Relaxed structures: MgS0.375Te0.625/Hg0.375Cd0.625Se on GaSb(001)

Each layer is strained to the substrate's lattice, and an alloy is one quasirandom cell.

A superlattice of the two layers (Cd15Hg9Mg24S11Se24Te13), relaxed in r2SCAN:
96
Lattice="8.6394 0 0 0 8.6394 0 0 0 36.9634" pbc="T T T"
Mg 4.127 0.029 0.856
Mg 0.205 4.333 0.921
Mg 4.127 4.295 0.859
Mg 0.205 8.63 0.919
Te 6.458 0.041 2.344
Te 6.458 4.287 2.345
S 2.197 0.03 2.401
S 2.197 4.296 2.402
Mg 2.314 6.483 3.658
Mg 2.178 2.162 3.784
Mg 6.314 6.484 3.958
Mg 6.473 2.163 4.08
S 0.067 2.163 5.223
S 4.251 2.162 5.233
Te 0.075 6.483 5.314
S 4.235 6.482 5.252
Mg 4.281 0.01 6.539
Mg 4.28 4.314 6.539
Mg 0.022 0.224 6.744
Mg 0.022 4.103 6.744
Te 2.221 0.069 8.37
Te 6.411 0.073 8.352
Te 2.221 4.254 8.37
Te 6.41 4.251 8.353
Mg 2.152 6.482 9.961
Mg 6.481 6.482 9.995
Mg 2.35 2.161 10.153
Mg 6.273 2.162 10.208
Te 0.037 2.16 11.68
S 4.268 2.16 11.695
Te 0.031 6.48 11.712
Te 4.286 6.482 11.701
Mg 4.144 0.195 13.202
Mg 4.144 4.127 13.198
Mg 0.195 0.014 13.418
Mg 0.194 4.306 13.419
S 2.245 0.068 14.8
Te 6.419 0.071 14.787
Te 6.417 4.248 14.785
S 2.247 4.255 14.797
Mg 2.397 6.482 16.003
Mg 2.195 2.161 16.24
Mg 6.243 6.48 16.351
Mg 6.487 2.159 16.575
S 0.096 2.166 17.634
Te 0.084 6.428 17.569
S 4.253 2.164 17.677
S 4.212 6.484 17.681
Cd 4.262 0.016 19.118
Cd 4.264 4.312 19.118
Hg 0.06 0.049 19.179
Cd 0.061 4.169 19.238
Se 6.448 0.017 20.674
Se 6.453 4.319 20.669
Se 2.197 0.02 20.789
Se 2.196 4.32 20.786
Cd 6.479 6.489 22.235
Hg 6.445 2.168 22.28
Cd 2.163 6.491 22.324
Hg 2.201 2.169 22.377
Se 4.344 6.467 23.849
Se 8.617 6.483 23.835
Se 4.349 2.168 23.944
Se 8.618 2.164 23.869
Hg 0 4.332 25.448
Hg 0 8.634 25.441
Cd 4.323 4.352 25.46
Hg 4.323 8.603 25.468
Se 2.173 4.325 27.034
Se 6.469 4.326 27.029
Se 6.489 8.635 27.046
Se 2.155 8.635 27.05
Cd 2.165 2.165 28.6
Cd 6.479 2.166 28.578
Cd 2.168 6.475 28.609
Cd 6.477 6.475 28.587
Se 8.628 2.175 30.145
Se 8.629 6.457 30.14
Se 4.335 2.165 30.16
Se 4.335 6.48 30.165
Cd 4.363 0.007 31.715
Cd 4.364 4.318 31.726
Cd 8.598 4.318 31.723
Hg 8.594 8.632 31.707
Se 2.158 4.341 33.212
Se 2.169 8.625 33.22
Se 6.486 4.346 33.343
Se 6.473 8.621 33.351
Hg 2.133 2.165 34.749
Cd 2.159 6.48 34.77
Hg 6.512 2.165 34.926
Cd 6.486 6.48 34.961
Se 4.251 2.163 36.394
Se 0.082 6.482 36.442
Se 4.245 6.481 36.429
Se 0.082 2.163 36.47
